Relaxed structures from a DFT study of interstitial O in ZnO (P63mc)

They can include metastable forms, forms that only their symmetry keeps from distorting, and reference structures, such as a clean host or a free molecule. Many lattices were held, and may come from another functional. Learned potentials proposed many of the starting structures, and made any amorphous part.

A supercell with the defect (71 O and 70 Zn atoms, charge +1, net moment 1 μB), relaxed in HSE06:
141
Lattice="0 11.2078 -5.2115 8.0885 -8.4059 -5.2115 -8.0885 -8.4059 -5.2115" pbc="T T T"
O 0.002 -9.338 -13.662
O -0.042 -3.705 -13.56
Zn 1.615 -4.652 -13.054
Zn -0.019 -7.482 -13
Zn -1.651 -4.693 -12.977
Zn -3.226 -1.877 -13.041
Zn -0.002 -1.816 -12.97
Zn 3.234 -1.821 -12.982
O 1.615 -10.258 -11.052
O -1.619 -10.241 -11.053
O -3.215 -7.471 -11.066
O 1.618 -4.667 -11.076
O -3.21 -1.885 -11.065
O -4.833 0.871 -11.066
O -0.02 -13.022 -11.041
O 0.006 -7.466 -11.039
O 3.228 -7.464 -11.044
O -1.618 -4.684 -11.018
O 0.002 -1.853 -11.009
O 3.225 -1.861 -11.021
O 1.612 0.931 -11.039
O 4.845 0.939 -11.046
O -1.63 0.951 -11.045
Zn -1.651 -12.08 -10.417
Zn 1.62 -12.112 -10.41
Zn 0.005 -9.331 -10.413
Zn -1.608 -6.547 -10.4
Zn 1.617 -6.521 -10.421
Zn -3.224 -3.736 -10.411
Zn 0.006 -3.736 -10.432
Zn 3.229 -3.739 -10.429
Zn -4.825 -1.005 -10.426
Zn -1.624 -0.917 -10.422
Zn 1.618 -0.922 -10.386
Zn 4.852 -0.93 -10.426
Zn -3.254 1.872 -10.423
Zn -0.002 1.863 -10.412
Zn 3.225 1.861 -10.411
Zn 6.465 1.855 -10.42
Zn -6.507 1.473 -10.333
Zn -0.299 -14.755 -10.25
O -4.818 -6.502 -8.49
O 0.004 -3.743 -8.453
O 3.242 -3.747 -8.452
O -4.861 -0.927 -8.452
O 4.865 -0.935 -8.453
O -6.48 1.868 -8.453
O -1.627 4.66 -8.457
O 1.616 4.669 -8.454
O 4.861 4.662 -8.457
O -1.618 -12.126 -8.441
O 1.616 -12.137 -8.436
O -3.251 -9.33 -8.443
O -0.002 -9.341 -8.438
O 3.233 -9.341 -8.441
O -1.614 -6.54 -8.427
O 1.623 -6.536 -8.446
O 4.864 -6.547 -8.429
O -6.472 -3.735 -8.444
O -3.226 -3.718 -8.44
O 6.479 -3.741 -8.434
O -1.626 -0.921 -8.45
O 1.621 -0.928 -8.407
O -3.252 1.873 -8.45
O 0.002 1.868 -8.429
O 3.234 1.867 -8.427
O 6.479 1.87 -8.447
O -4.828 4.701 -8.401
Zn -4.851 -10.298 -7.842
Zn -1.626 -10.256 -7.811
Zn 1.616 -10.264 -7.805
Zn 4.855 -10.258 -7.812
Zn -3.235 -7.467 -7.821
Zn 0.011 -7.473 -7.82
Zn 3.234 -7.474 -7.822
Zn -1.614 -4.665 -7.822
Zn 1.621 -4.669 -7.823
Zn 4.856 -4.674 -7.818
Zn -4.845 -4.644 -7.825
Zn -6.472 -1.866 -7.815
Zn -3.237 -1.852 -7.817
Zn -0.017 -1.876 -7.848
Zn 3.254 -1.881 -7.845
Zn 6.473 -1.87 -7.816
Zn -4.846 0.931 -7.796
Zn -1.628 0.94 -7.829
Zn 1.617 0.94 -7.795
Zn 4.86 0.927 -7.833
Zn -3.218 3.721 -7.784
Zn 0 3.745 -7.83
Zn 3.233 3.747 -7.834
Zn -1.626 6.526 -7.829
Zn 1.617 6.533 -7.826
O -6.383 -8.009 -6.252
O -0.027 -1.887 -5.868
O 3.267 -1.892 -5.866
O 3.242 3.763 -5.856
O -1.654 6.501 -5.853
O -0.064 9.248 -5.863
O -3.222 -7.46 -5.837
O 0.017 -7.485 -5.842
O 3.225 -7.487 -5.842
O 6.468 -7.477 -5.833
O -1.622 -4.672 -5.839
O 1.623 -4.673 -5.846
O 4.867 -4.68 -5.836
O -4.806 -4.55 -5.849
O -3.227 -1.809 -5.843
O -1.626 0.948 -5.849
O 1.626 0.932 -5.785
O -3.242 3.721 -5.821
O -0.002 3.753 -5.85
O 1.615 6.532 -5.843
O -6.456 -6.927 -5.501
Zn 1.62 -1.004 -5.323
Zn -0.03 1.896 -5.262
Zn 3.285 1.903 -5.28
Zn -1.567 -6.539 -5.221
Zn 1.621 -6.537 -5.219
Zn 4.812 -6.546 -5.221
Zn 3.241 -3.751 -5.219
Zn 0.006 -3.747 -5.223
Zn -3.176 -3.644 -5.206
Zn -4.862 -0.923 -5.204
Zn -1.601 -0.909 -5.214
Zn 4.846 -0.921 -5.214
Zn -3.244 1.859 -5.194
Zn -1.631 4.651 -5.197
Zn 1.618 4.665 -5.212
Zn -0.043 7.382 -5.213
Zn -4.535 -6.287 -5.09
O 1.613 -1.022 -3.335
O 0.008 1.872 -3.255
O -0.006 -3.762 -3.246
O 3.241 -3.757 -3.242
O -3.234 -3.723 -3.23
O -1.609 -0.928 -3.233
Zn 1.655 0.888 -3.08
Zn -0.01 -1.897 -2.635
Zn -1.602 0.933 -2.607
Zn 0.009 3.736 -2.601
